Relaxed point defects in CuSCaSrScO3 (P4/nmm)

Each is one defect in a periodic cell, named by the atoms that it adds and removes. Nearby atoms may have rearranged, and its site needn't be the most stable one. Unless it was free, the lattice is the bulk crystal's, which may come from another functional.

One interstitial Cu atom (Ca16Cu17O48S16Sc16Sr16, charge +1), loosely relaxed in r2SCAN:
129
Lattice="7.9898 7.9898 0 -7.9898 7.9898 0 0 0 14.9565" pbc="T T T"
Cu 3.053 8.998 0.009
Cu -0.997 9.06 0.004
Cu -1 12.916 0.009
Cu 2.996 12.908 0.014
Cu 0.94 14.841 0.006
Cu 2.145 2.486 0.057
Cu -2.991 2.992 0.064
Cu 0.012 3.425 0.076
Cu 2.994 5.042 0.089
Cu 6.995 8.932 0.101
Cu -3.043 10.913 0.08
Cu -1.051 5.519 0.196
Cu -4.839 8.373 0.203
S 0.975 4.988 1.32
S -6.931 9.009 1.29
S -2.996 4.971 1.372
S 4.993 8.947 1.377
S -2.964 8.961 1.37
S 1.011 9.02 1.375
S -2.971 12.975 1.374
S 1.004 12.954 1.387
Ca 3.034 7.019 2.719
Ca -0.991 10.996 2.72
Ca 2.999 10.974 2.717
Ca -1.026 14.94 2.72
Ca -1.036 2.999 2.788
Ca -4.977 6.931 2.772
Ca -0.999 7.038 2.761
Ca -4.952 10.984 2.796
O -0.988 0.989 3.997
O 2.999 5.001 4.013
O 1.014 6.992 4.012
O 0.995 14.976 4.001
O -2.991 3 4.078
O 1.004 2.993 4.117
O -4.979 4.979 4.082
O -0.989 5.001 4.098
O -2.989 6.988 4.105
O 4.999 6.987 4.14
O -4.993 8.975 4.098
O -0.999 8.999 4.071
O 3.014 8.992 4.121
O -2.993 10.978 4.079
O 1.004 10.986 4.102
O -1.002 12.975 4.13
Sc -2.983 4.995 4.436
Sc 1.011 5.003 4.405
Sc 4.984 4.985 4.427
Sc -6.994 8.973 4.4
Sc -2.995 8.983 4.429
Sc 1.007 8.984 4.391
Sc 5.017 8.991 4.418
Sc 1.006 12.986 4.4
Sr -1.002 10.958 6.144
Sr 3.015 11.006 6.142
Sr -0.992 2.983 6.184
Sr 3.005 3.006 6.184
Sr -5.003 6.972 6.186
Sr -0.973 7.009 6.185
Sr 2.983 6.984 6.156
Sr -0.974 14.991 6.157
O 4.889 4.909 6.429
O -3.019 4.952 6.437
O 1.079 5.081 6.408
O -7.061 8.892 6.402
O 0.944 8.911 6.397
O -2.951 9.031 6.431
O 5.116 9.068 6.419
O 1.07 13.073 6.403
O 3.049 7.111 8.539
O 2.93 10.937 8.532
O -0.895 11.028 8.53
O -1.04 14.877 8.539
O 2.867 2.876 8.554
O -0.865 3.094 8.559
O -1.023 6.937 8.572
O -4.944 7.062 8.571
Sr -2.959 5.023 8.837
Sr 0.989 4.975 8.814
Sr -6.969 9 8.809
Sr -3.016 8.958 8.833
Sr 1.026 9.016 8.8
Sr 4.986 8.974 8.821
Sr -2.968 12.998 8.828
Sr 0.994 12.954 8.804
Sc 3.002 7.008 10.54
Sc -0.98 10.984 10.537
Sc 2.998 10.984 10.539
Sc -0.99 14.969 10.54
Sc -0.969 3.002 10.568
Sc 2.983 2.985 10.56
Sc -4.986 6.994 10.583
Sc -0.988 6.992 10.585
O 2.993 5.003 10.75
O -0.983 0.989 10.78
O -2.985 3.001 10.782
O -2.989 10.981 10.754
O -4.984 4.989 10.863
O -2.988 6.991 10.919
O 1.012 7.004 10.892
O 5.001 6.991 10.911
O -0.992 8.993 10.877
O 3.01 8.997 10.918
O 1.01 10.988 10.903
O -0.991 12.976 10.909
O 1.001 14.97 10.877
O 1.007 2.996 11.018
O -0.98 4.998 10.95
O -4.994 8.984 10.97
Ca -3 4.961 12.242
Ca -2.97 9.013 12.248
Ca 4.973 8.959 12.239
Ca -2.942 13.022 12.233
Ca 1.033 5.028 12.252
Ca -7.016 8.957 12.253
Ca 1.02 9.022 12.255
Ca 0.994 12.951 12.251
S -1.246 2.806 13.43
S -4.714 11.221 13.389
S -5.026 6.851 13.547
S 3.001 6.998 13.613
S -0.981 7.106 13.564
S -0.988 10.997 13.6
S 2.989 10.963 13.61
S -0.993 14.966 13.621
Cu -3 6.875 14.867
Cu 0.997 10.988 14.95
Cu 4.997 6.928 14.951
Cu 1.06 7.131 14.953

One interstitial Sc atom (Ca16Cu16O48S16Sc17Sr16, charge +3), relaxed in r2SCAN:
129
Lattice="7.9898 7.9898 0 -7.9898 7.9898 0 0 0 14.9565" pbc="T T T"
S -2.992 5.004 1.32
S 0.994 4.983 1.321
S 0.965 8.988 1.305
S 5.027 8.99 1.305
S -2.992 12.973 1.32
S 0.994 12.993 1.321
S -6.905 8.989 1.439
S -3.082 8.989 1.439
Ca 2.996 3.183 2.516
Ca -4.993 6.804 2.512
Ca -0.932 2.946 2.647
Ca -1.064 7.044 2.646
Ca 2.996 7.06 2.627
Ca -1.066 10.935 2.647
Ca 2.996 10.917 2.625
Ca -0.935 15.033 2.647
O -2.921 2.96 3.955
O -0.999 5.001 3.973
O 2.996 5.137 4.002
O 0.933 7.029 3.953
O 5.058 7.029 3.951
O 0.922 10.95 3.954
O 2.996 12.832 4.005
O -0.999 12.99 3.975
O 1.15 2.998 4.072
O -6.828 6.991 4.07
O -3.16 6.99 4.072
O 2.995 8.994 4.089
O -3.148 10.989 4.074
O -0.924 0.994 4.162
O -1.075 8.984 4.16
Sc -2.962 4.929 4.263
Sc 0.964 5.06 4.264
Sc 5.027 5.062 4.264
Sc 0.964 8.989 4.347
Sc 5.027 8.989 4.346
Sc 0.964 12.919 4.263
Sc -6.934 8.988 4.505
Sc -3.053 8.988 4.505
O -4.993 8.999 5.085
Sr 2.993 3.57 5.925
Sr -4.997 6.419 5.924
Sr 2.996 7.101 6.111
Sr 3.001 10.88 6.113
Sr -1.046 2.995 6.159
Sr -0.952 6.997 6.16
Sr 6.947 6.993 6.159
Sr -0.951 10.978 6.16
O -3.01 4.895 6.33
O 1.014 5.1 6.33
O 4.975 5.101 6.331
O 1.014 12.875 6.329
O 1.006 8.991 6.377
O 4.988 8.987 6.378
O 0.885 0.997 6.594
O -2.885 8.981 6.595
Sc -4.995 8.988 7.133
O -4.993 7.378 8.33
O -4.989 10.599 8.328
O 2.994 7.044 8.54
O 2.994 10.931 8.54
O -1.109 3.029 8.609
O -0.889 6.951 8.611
O 6.877 6.958 8.611
O -0.888 11.025 8.608
Sr -2.916 4.903 8.811
Sr 0.919 5.076 8.811
Sr 5.074 5.079 8.811
Sr 1.083 8.988 8.824
Sr 4.902 8.992 8.825
Sr 0.918 12.902 8.809
Sr 0.578 0.998 8.985
Sr -2.567 8.988 8.986
Sc -4.994 7.087 10.416
Sc -4.994 10.89 10.416
Sc 2.997 6.961 10.563
Sc 2.997 11.015 10.564
Sc -1.048 3.017 10.669
O 2.997 4.908 10.679
O -4.993 5.079 10.68
Sc -0.949 6.971 10.672
Sc 6.942 6.97 10.671
Sc -0.949 11.005 10.669
O 0.997 2.94 10.786
O -6.993 7.047 10.787
O -2.995 7.047 10.786
O 2.995 8.988 10.847
O -2.994 10.929 10.787
O -0.905 8.988 10.906
O 6.899 8.988 10.904
O -3.029 3.059 10.97
O -0.999 4.994 10.966
O 1.032 6.926 10.968
O 4.961 6.927 10.969
O -4.994 8.989 11.024
O 1.032 11.051 10.968
O -0.999 12.983 10.966
Ca 1.053 4.921 12.264
Ca -3.05 5.065 12.264
Ca -6.963 8.989 12.304
Ca -3.025 8.988 12.304
Ca 1.049 8.988 12.297
Ca 4.944 8.988 12.296
Ca -3.05 12.911 12.264
Ca 1.052 13.056 12.264
S -0.963 2.986 13.615
S 2.996 3.015 13.612
S -4.993 6.973 13.613
S -1.033 7.001 13.617
S 2.996 6.982 13.588
S -1.034 10.975 13.616
S 2.996 10.993 13.589
S -0.965 14.992 13.616
Cu -0.941 0.999 14.942
Cu 0.997 2.935 14.947
Cu -2.997 3.002 14.931
Cu -0.998 4.992 14.94
Cu 2.996 5.052 14.948
Cu 1.001 6.985 14.931
Cu 4.992 6.986 14.931
Cu -6.993 7.053 14.947
Cu -2.994 7.053 14.947
Cu -4.994 8.989 14.934
Cu -1.057 8.989 14.942
Cu 2.997 8.986 14.945
Cu -2.995 10.924 14.947
Cu 0.999 10.992 14.931
Cu 2.996 12.925 14.948
Cu -0.999 12.984 14.94

O in place of one Sr atom (Ca16Cu16O49S16Sc16Sr15, charge -2), loosely relaxed in r2SCAN:
128
Lattice="7.9898 7.9898 0 -7.9898 7.9898 0 0 0 14.9565" pbc="T T T"
Cu 0.999 3.054 -0.001
Cu -1.038 5.014 0.002
Cu 3.026 5.021 0.002
Cu 0.997 7.05 0.002
Cu -4.988 8.943 0.006
Cu 6.978 8.948 0.007
Cu -0.992 9.036 0.01
Cu 2.981 9.029 0.011
Cu -2.943 10.985 0.009
Cu 4.94 10.986 0.009
Cu -0.971 12.984 0.02
Cu 2.955 12.984 0.017
S 0.997 1.027 1.334
S 0.996 5.033 1.339
S -3.019 5.008 1.361
S -2.974 8.973 1.357
S 0.995 9.046 1.377
S 4.967 8.974 1.356
S 0.995 12.947 1.384
S -2.982 12.996 1.363
Ca -1.022 3.015 2.663
Ca 3.017 3.016 2.664
Ca -4.982 6.968 2.704
Ca -1.007 7.008 2.69
Ca 3.002 7.008 2.688
Ca -0.971 11.002 2.711
Ca 2.967 11 2.709
Ca -1.013 14.957 2.702
O 0.998 14.977 3.942
O 0.997 3.017 3.991
O -1 5.009 4.021
O 2.996 5.01 4.024
O 0.998 6.998 4
O -4.979 8.994 3.986
O 6.974 8.993 3.985
O -2.976 10.99 3.97
O 4.972 10.99 3.97
O -2.983 6.996 4.115
O 4.977 6.995 4.111
O -0.993 9 4.08
O 2.989 9 4.076
O -0.993 12.975 4.074
O 2.989 12.974 4.074
O 0.998 10.998 4.236
Sc 0.997 1.007 4.261
Sc 0.997 4.998 4.341
Sc -2.993 4.986 4.391
Sc -3.004 9.005 4.367
Sc 0.999 8.976 4.434
Sc 4.999 9.005 4.366
Sc -3 12.976 4.391
Sc 0.998 13.027 4.448
Sr -1.113 10.997 6.126
Sr 3.107 10.986 6.125
Sr -0.94 2.946 6.207
Sr 2.935 2.946 6.206
Sr -0.964 6.946 6.155
Sr 2.961 6.953 6.155
O -6.992 8.956 6.229
Sr -5.102 7.142 6.253
Sr 7.096 7.141 6.253
O -2.949 4.825 6.371
O 0.998 5.045 6.365
O 0.999 8.779 6.424
O -3.01 9.147 6.38
O 5.007 9.144 6.379
O -3.049 12.82 6.371
O 0.998 13.229 6.449
O -1.068 3.282 8.542
O 3.06 3.293 8.54
O -4.397 6.983 8.484
O 6.394 6.986 8.485
O -0.889 10.906 8.533
O 2.888 10.91 8.534
O -0.98 7.006 8.584
O 2.975 6.999 8.583
Sr -2.917 5.019 8.783
Sr 0.994 4.953 8.802
Sr 4.917 5.022 8.783
Sr 1.002 8.925 8.825
Sr -2.917 8.955 8.792
Sr 4.915 8.958 8.791
Sr 0.996 12.73 8.795
O -6.992 7.066 9.72
Sc -4.969 7.053 10.405
Sc 6.964 7.052 10.407
Sc -0.967 2.986 10.497
Sc 2.963 2.987 10.496
Sc -1.011 6.975 10.615
Sc 3.005 6.974 10.615
Sc -1.003 10.983 10.559
Sc 3 10.983 10.56
O -0.92 13.011 10.79
O 2.915 13.013 10.79
O -3.001 3.025 10.861
O 0.997 7.009 10.92
O -1.012 8.988 10.906
O 3.009 8.987 10.906
O 0.998 10.946 10.934
O -2.992 11.017 10.857
O 0.998 3.085 10.989
O -1.007 4.993 10.968
O 3.003 4.993 10.97
O -3.004 6.981 10.987
O 4.997 6.978 10.984
O -4.931 9.003 10.952
O 6.928 9.003 10.951
O -6.992 7.012 11.225
Ca 0.998 1.122 12.207
Ca -3.025 4.998 12.231
Ca -2.968 12.989 12.233
Ca 0.998 5.001 12.287
Ca -3.022 8.99 12.26
Ca 0.998 8.987 12.266
Ca 5.02 8.986 12.26
Ca 0.996 12.913 12.28
S -5.013 6.962 13.632
S -0.994 7.024 13.644
S 2.986 7.024 13.64
S -1.002 11.006 13.587
S 2.997 11.005 13.589
S -0.986 14.953 13.636
S -1.026 2.991 13.667
S -4.967 10.98 13.668
Cu -6.997 7.016 14.949
Cu -3.03 6.984 14.942
Cu 5.017 6.983 14.943
Cu 0.995 11 14.946

O in place of one Sr atom (Ca16Cu16O49S16Sc16Sr15, charge -4), loosely relaxed in r2SCAN:
128
Lattice="7.9898 7.9898 0 -7.9898 7.9898 0 0 0 14.9565" pbc="T T T"
Cu 0.991 2.954 0.009
Cu 2.98 4.987 0.023
Cu -6.996 7.045 0.01
Cu -2.995 7.036 0.01
Cu -5.02 8.989 0.018
Cu 2.938 8.989 0.028
Cu 6.961 8.992 0.012
Cu -2.994 10.944 0.01
Cu 2.983 12.992 0.022
S 0.925 8.992 1.331
S 4.964 8.989 1.318
S 0.987 1.003 1.386
S -2.999 4.993 1.372
S 0.984 5.036 1.368
S 4.991 4.995 1.373
S -3.002 8.99 1.4
S 0.986 12.948 1.367
Ca -1.045 3.031 2.676
Ca -0.977 6.991 2.697
Ca 2.976 6.955 2.701
Ca 6.948 6.96 2.675
Ca -0.974 10.99 2.695
Ca 2.976 11.027 2.702
Ca -4.982 6.985 2.762
Ca -4.981 10.991 2.758
O 2.981 8.99 3.921
O 0.966 3.001 3.968
O -1.003 5.006 3.979
O -2.955 6.997 4.021
O 6.931 8.991 3.962
O -2.955 10.981 4.021
O -1.004 12.974 3.977
O 0.964 14.98 3.972
O 2.99 4.994 4.105
O 1.008 6.981 4.118
O 4.959 6.982 4.065
O -4.994 8.988 4.104
O -0.965 8.991 4.061
O 1.008 11 4.119
O 4.957 10.999 4.066
O 2.989 12.983 4.107
Sc 0.946 1.001 4.279
Sc 4.956 8.991 4.35
Sc -2.994 5.015 4.428
Sc 0.984 4.959 4.409
Sc -2.973 8.989 4.382
Sc 1.024 8.991 4.408
Sc -2.992 12.965 4.424
Sc 0.983 13.022 4.417
Sr -0.99 6.9 6.147
Sr -0.985 11.078 6.146
O 0.848 1.006 6.246
Sr -0.989 2.956 6.24
Sr 3.026 6.985 6.194
Sr 6.993 7.029 6.24
Sr 3.022 10.993 6.197
O -2.779 4.958 6.395
O 0.785 4.977 6.396
O -2.888 8.996 6.372
O 1.191 8.984 6.403
O 4.856 8.99 6.365
O -2.793 13.009 6.395
O 0.768 13.004 6.4
Sr -5.155 7.385 6.517
Sr -5.158 10.641 6.476
O 2.949 3.795 8.405
O -5.039 6.19 8.406
O -1.4 3.01 8.551
O 6.588 6.972 8.553
O -0.807 7.092 8.553
O 2.96 7.073 8.612
O -0.814 10.886 8.553
O 2.967 10.901 8.614
O -4.916 8.984 8.691
Sr -2.548 8.984 8.748
Sr -3.061 4.935 8.827
Sr 1.02 5.095 8.834
Sr 4.921 5.062 8.83
Sr 1.107 8.993 8.838
Sr 4.954 8.986 8.815
Sr 1.026 12.876 8.829
Sc -5.088 7.324 10.114
Sc -5.091 10.646 10.11
Sc -1.021 2.95 10.488
Sc 6.969 7.04 10.491
Sc -0.988 6.982 10.581
O -3.045 7.113 10.629
O -3.045 10.863 10.623
Sc -0.988 10.995 10.582
Sc 3 6.944 10.653
Sc 2.997 11.033 10.655
O 0.984 3.012 10.778
O 0.983 14.963 10.776
O 2.999 4.931 10.926
O -1.052 4.989 10.856
O -4.99 5.056 10.932
O -0.923 8.989 10.941
O 2.958 8.988 10.945
O -1.054 12.989 10.853
O -3.018 3.019 11.022
O 0.998 6.944 10.984
O 4.972 6.969 11.027
O 6.862 8.99 11.009
O 0.996 11.035 10.986
O -5.057 8.987 11.332
Ca 0.931 0.996 12.174
Ca 1.072 4.849 12.196
Ca -3.089 5.107 12.179
Ca -3.063 8.989 12.203
Ca -3.092 12.87 12.178
Ca 1.071 13.129 12.198
Ca 0.998 8.989 12.285
Ca 4.962 8.989 12.3
S -1.063 6.998 13.578
S 2.964 6.998 13.649
S -1.063 10.979 13.577
S 2.966 10.979 13.648
S -0.973 3.018 13.655
S 2.998 3.028 13.707
S -4.991 6.961 13.706
S -0.974 14.961 13.659
Cu -3.001 3.061 14.939
Cu -0.999 5.05 14.946
Cu 4.988 6.926 14.94
Cu 0.945 6.979 14.935
Cu -1.064 8.988 14.949
Cu 0.951 11.008 14.933
Cu -0.999 12.927 14.946

O in place of one Ca atom (Ca15Cu16O49S16Sc16Sr16, charge -2), relaxed in r2SCAN:
128
Lattice="7.9898 7.9898 0 -7.9898 7.9898 0 0 0 14.9565" pbc="T T T"
Cu -2.993 3.064 0.005
Cu 2.998 4.925 0.005
Cu -0.939 4.988 0.002
Cu -4.99 5.062 0.007
Cu 0.993 6.929 -0.001
Cu 4.999 6.925 0.004
Cu -1.065 8.991 0.009
Cu 0.933 10.988 0.004
Cu -0.986 13.033 0.001
Cu 2.928 8.987 0.104
S 5.016 8.99 1.321
S -2.987 5.014 1.381
S 1.03 4.985 1.387
S -6.996 8.979 1.367
S -3.024 8.992 1.372
S 0.961 8.968 1.393
S -2.996 12.953 1.388
S 1.016 12.985 1.363
Ca -0.97 2.972 2.675
Ca -4.984 6.998 2.684
Ca -0.987 6.982 2.689
Ca 2.992 6.971 2.689
Ca -4.982 10.974 2.688
Ca -0.991 10.987 2.689
Ca 2.993 10.993 2.683
Ca -0.968 14.996 2.677
O 1.021 2.98 4.03
O -0.984 4.977 4.021
O 4.995 6.996 4.003
O 2.994 8.984 4.036
O 4.997 10.972 4.038
O -0.983 12.993 4.019
O -0.981 0.994 4.125
O -4.981 4.987 4.109
O 3.01 4.99 4.128
O -6.967 6.997 4.065
O -2.978 6.978 4.081
O 1.003 6.979 4.138
O -4.973 8.986 4.051
O -0.987 8.983 4.064
O -2.974 10.991 4.131
O 1.002 10.989 4.082
Sc -2.971 4.972 4.376
Sc 1.001 4.967 4.398
Sc -6.963 8.986 4.418
Sc -2.98 8.981 4.388
Sc 1.004 8.988 4.397
Sc 4.999 8.981 4.36
Sc -2.968 13.003 4.389
Sc 1.003 12.993 4.39
Sr -0.989 2.994 6.215
Sr -4.935 6.968 6.164
Sr -1.014 6.968 6.164
Sr 3.039 7.011 6.153
Sr -4.971 10.99 6.163
Sr -0.969 11 6.169
Sr 3.009 10.953 6.158
Sr -0.995 14.974 6.209
O 0.938 4.892 6.407
O -2.917 4.959 6.397
O 5.093 5.104 6.404
O -2.977 8.932 6.4
O -6.901 9.02 6.431
O 1.029 9.03 6.418
O 4.911 8.953 6.376
O 0.944 12.996 6.402
O -4.842 6.827 8.53
O -4.746 11.125 8.513
O -1.174 2.875 8.593
O -0.929 7.009 8.57
O 2.937 6.996 8.566
O 6.936 7.112 8.599
O -0.97 10.964 8.574
O 3 10.986 8.575
Sr 1.031 5.078 8.824
Sr -2.98 8.995 8.832
Sr 1.001 8.986 8.847
Sr 4.985 8.97 8.813
Sr 1.047 12.921 8.836
Sr -2.977 4.942 8.864
Sr -6.897 8.946 8.893
Sr -2.956 13.011 8.865
Sc 2.997 3 10.537
O 1.037 3.312 10.494
Sc -0.945 2.951 10.628
Sc -4.992 6.974 10.573
Sc -0.998 6.972 10.602
Sc 3.021 6.977 10.604
O -4.884 8.983 10.567
Sc -0.998 10.992 10.606
Sc 3.027 10.986 10.611
O 1.044 14.637 10.577
Sc -0.933 15.007 10.653
O -1.037 4.979 10.899
O 4.984 6.891 10.888
O 1.004 6.976 10.943
O -0.983 8.982 10.917
O 6.413 8.974 10.89
O 1.008 10.986 10.927
O -1.034 12.979 10.91
O -3.007 3.058 10.976
O -4.921 4.965 10.979
O 3.049 5.004 10.976
O -2.976 6.99 10.95
O 2.988 8.98 10.961
O -2.979 10.978 10.96
O -0.116 0.999 11.066
Ca 1.023 4.956 12.22
Ca -3.051 8.988 12.237
Ca 1.03 12.988 12.242
Ca -2.976 4.993 12.29
Ca 0.979 8.979 12.293
Ca -2.988 12.973 12.278
Ca 4.811 9.01 12.465
S -1.018 3.036 13.62
S 2.984 2.996 13.586
S -4.992 6.99 13.587
S 6.963 6.967 13.605
S -1 7.003 13.658
S 2.987 6.996 13.679
S -1.015 10.981 13.652
S 2.959 10.976 13.697
Cu 0.995 2.914 14.849
Cu -6.994 7.068 14.845
Cu -0.92 1.001 14.851
Cu -3.054 6.995 14.949
Cu -5.07 8.99 14.86
Cu -3.059 10.983 14.949

O in place of one Cu atom (Ca16Cu15O49S16Sc16Sr16, charge -1), relaxed in r2SCAN:
128
Lattice="7.9898 7.9898 0 -7.9898 7.9898 0 0 0 14.9565" pbc="T T T"
Cu 1.001 6.931 0.003
S 0.783 1.467 1.276
S 0.992 4.938 1.323
S 5.017 5.021 1.321
S 1.004 8.916 1.349
S -2.935 8.991 1.337
S -2.971 5.01 1.359
S 4.91 9.03 1.363
S 1.012 12.779 1.361
O -6.879 7.829 1.513
Ca 3.004 3.015 2.616
Ca -5.025 6.964 2.632
Ca -0.897 14.948 2.62
Ca -1.021 3.052 2.733
Ca -1.027 7.02 2.679
Ca 3.015 6.989 2.678
Ca -0.999 10.942 2.673
Ca 2.997 10.951 2.691
O -5.034 9.045 3.905
O 2.995 4.965 4.022
O 1.037 6.998 3.966
O 7.018 8.922 3.953
O -2.979 10.985 4.008
O 2.995 12.897 4.039
O -2.932 2.997 4.101
O -1.006 5.082 4.095
O -3.084 6.995 4.078
O 4.971 6.981 4.071
O -1.022 8.934 4.14
O 3.019 9.014 4.143
O 0.959 10.942 4.059
O -0.988 12.991 4.054
O 0.919 3.027 4.249
O -6.94 6.956 4.235
Sc -3.044 8.994 4.34
Sc 0.998 1.002 4.372
Sc -3.01 5.005 4.399
Sc 1.003 5.029 4.404
Sc 0.999 8.962 4.388
Sc 5.04 8.974 4.362
Sc 1.006 12.939 4.398
Sc -2.988 12.976 4.358
Sr -0.998 2.976 6.144
Sr 3.001 3.003 6.13
Sr -5.014 6.995 6.138
Sr -0.997 7.013 6.135
Sr 3.011 6.993 6.133
Sr -1.014 10.97 6.125
Sr 3.01 10.986 6.122
Sr -0.967 14.988 6.122
O -3.039 4.991 6.415
O 1.047 5.165 6.415
O 0.98 8.919 6.4
O -6.997 8.969 6.395
O -3.116 9.043 6.37
O 5.154 8.99 6.383
O -3.009 12.928 6.385
O 1.028 12.872 6.414
O -0.897 3.038 8.55
O 2.915 2.968 8.55
O -1.102 7.054 8.537
O 3.143 7.084 8.526
O 3.025 10.876 8.517
O -0.984 10.988 8.542
O -5.008 7.045 8.559
O -0.962 14.907 8.559
Sr -2.974 5.028 8.827
Sr 1.002 4.981 8.817
Sr -6.956 9.01 8.818
Sr -3.033 8.997 8.8
Sr 1.018 9.012 8.792
Sr 5.027 8.99 8.791
Sr -2.972 12.994 8.807
Sr 0.991 12.972 8.812
Sc 3.038 7.02 10.534
Sc 3.026 10.969 10.526
Sc -0.965 3.011 10.58
Sc 2.998 3.011 10.585
Sc -4.992 6.998 10.587
Sc -1.003 7.027 10.551
Sc -0.993 10.986 10.567
Sc -0.966 14.981 10.582
O -2.971 3.09 10.836
O -0.894 5.026 10.831
O 2.914 5.026 10.775
O 1.018 7.112 10.78
O 1.021 10.896 10.833
O -2.99 11.096 10.823
O 2.93 12.971 10.776
O -2.995 6.922 10.9
O 5.028 6.925 10.931
O -4.91 8.998 10.909
O -1.085 9.006 10.932
O 3.105 8.995 10.924
O 6.94 8.995 10.851
O -0.9 12.983 10.927
O 1.015 2.94 10.965
O -6.975 7.064 10.957
Ca 1.027 5.041 12.234
Ca -2.99 5.007 12.27
Ca -3.014 8.986 12.321
Ca 1.018 8.99 12.255
Ca 5.025 9.005 12.265
Ca 1.054 12.942 12.251
Ca -2.972 12.992 12.277
Ca -6.931 8.987 12.353
S -1.021 3.108 13.538
S -4.867 11.094 13.51
S -4.946 6.896 13.597
S -0.958 7.018 13.583
S 2.99 6.995 13.573
S 3.023 10.946 13.565
S -0.95 11.008 13.574
S 7.037 7.109 13.725
Cu 1.21 3.143 14.744
Cu 1.067 14.575 14.764
Cu 3.043 5.058 14.945
Cu -3.004 7.061 14.948
Cu -1.127 1.206 14.952
Cu -2.989 3.059 14.952
Cu -1.003 5.067 14.952
Cu 4.995 7.049 14.951
Cu 2.987 8.937 14.951
Cu -1.001 9.047 14.95
Cu 1.061 10.844 14.95
Cu -2.999 10.921 14.952
Cu -0.995 12.921 14.954
Cu 3.046 12.88 14.952

O in place of one Cu atom (Ca16Cu15O49S16Sc16Sr16, charge -3), relaxed in r2SCAN:
128
Lattice="7.9898 7.9898 0 -7.9898 7.9898 0 0 0 14.9565" pbc="T T T"
Cu 0.93 2.692 0.005
Cu -2.931 2.991 0.004
Cu -0.94 4.871 0.101
O -5.502 10.019 0.954
S 4.987 5.031 1.319
S -2.544 8.855 1.287
S 4.844 8.988 1.348
S -3.002 4.946 1.377
S 1.041 5.138 1.352
S 1.067 8.978 1.373
S 1.025 12.897 1.395
S 0.259 0.559 1.592
Ca -5.119 7.947 1.679
Ca -0.975 10.948 2.639
Ca -1.041 2.91 2.719
Ca 2.968 3.176 2.688
Ca -0.978 6.918 2.67
Ca 3 7.01 2.655
Ca 2.991 10.915 2.65
Ca -1.112 14.66 2.726
O -5.017 8.789 3.832
O -0.989 4.823 3.987
O 1.135 10.975 4.023
O 4.836 10.976 4.042
O 1.117 2.99 4.07
O 2.979 5.191 4.13
O 2.977 8.842 4.069
O -3.197 10.981 4.122
O -1.043 12.746 4.072
O -2.71 6.979 4.233
O 0.815 7 4.162
O 5.124 6.986 4.167
O -1.018 9.193 4.172
Sc -7.012 8.936 4.325
Sc -3.04 8.961 4.318
O -1.03 1.254 4.442
Sc -3.004 5.004 4.398
Sc 0.975 4.987 4.389
Sc 0.979 9.003 4.397
Sc 0.999 12.969 4.448
O 0.662 14.936 4.374
Sc 4.967 4.968 4.457
Sc 4.978 8.992 4.451
O -4.997 5.042 4.554
Sr -4.994 7.086 6.032
Sr -1.012 6.977 6.126
Sr 2.971 7.037 6.115
Sr -5.02 10.922 6.125
Sr -1.017 10.989 6.118
Sr 2.979 10.97 6.12
Sr -0.936 3.075 6.15
Sr 6.953 6.967 6.157
O -2.695 4.951 6.421
O 0.933 4.962 6.416
O -6.731 9.038 6.378
O -3.161 8.99 6.363
O 1.058 9.035 6.413
O 4.783 8.97 6.454
O 0.751 12.83 6.465
O -2.96 12.985 6.457
O -4.96 6.909 8.546
O 2.923 6.975 8.516
O -1.019 10.826 8.534
O -4.977 11.001 8.548
O 3.128 11.171 8.53
O -0.957 2.863 8.573
O -1.005 7.106 8.571
O 7.111 7.184 8.565
Sr -2.965 5.022 8.777
Sr 1.083 5.001 8.827
Sr -6.948 9.015 8.771
Sr -2.963 9.025 8.771
Sr 0.963 8.972 8.797
Sr 5.06 9.016 8.807
Sr -3.022 12.941 8.845
Sr 1.056 13.002 8.798
Sc 3.02 7.021 10.519
Sc -0.947 10.982 10.54
Sc 3.066 11.032 10.525
Sc -0.946 2.983 10.581
Sc -4.95 6.992 10.566
Sc -0.973 7.014 10.592
Sc -4.951 10.993 10.593
Sc -0.94 15.021 10.574
O 3.054 5.027 10.746
O -0.975 13 10.748
O -0.976 4.997 10.824
O 5.03 7.039 10.789
O 3.024 9.029 10.785
O -2.938 10.974 10.778
O 1.067 11.031 10.758
O -2.94 2.987 10.932
O 1.039 3.031 10.88
O -6.937 6.977 10.943
O -2.966 7.023 10.949
O 1.03 6.996 10.882
O -4.966 8.985 10.885
O -0.926 1.013 11.015
O -4.918 5.012 10.962
O -0.926 9.003 10.951
Ca 1.072 9.036 12.224
Ca 5.009 8.985 12.25
Ca -2.944 12.993 12.234
Ca -2.954 5.004 12.274
Ca 1.066 5.005 12.269
Ca -6.897 8.995 12.33
Ca -2.938 9.033 12.286
Ca 1.059 12.975 12.268
S 3.165 3.232 13.314
S 6.898 6.938 13.529
S 3.017 7.047 13.501
S -0.814 11.038 13.493
S -0.887 3.004 13.638
S -0.932 6.951 13.557
S 3.076 10.967 13.562
S -5.045 6.968 13.765
Cu -0.741 9.055 14.772
Cu 2.996 4.934 14.946
Cu -2.865 6.807 14.862
Cu 1.06 7.007 14.866
Cu 4.925 6.993 14.942
Cu 2.934 8.987 14.879
Cu 6.787 8.989 14.86
Cu -3.802 10.136 14.937
Cu 1.066 10.983 14.95
Cu -1.066 12.849 14.948
Cu 0.728 14.781 14.946
Cu 2.998 12.916 14.95
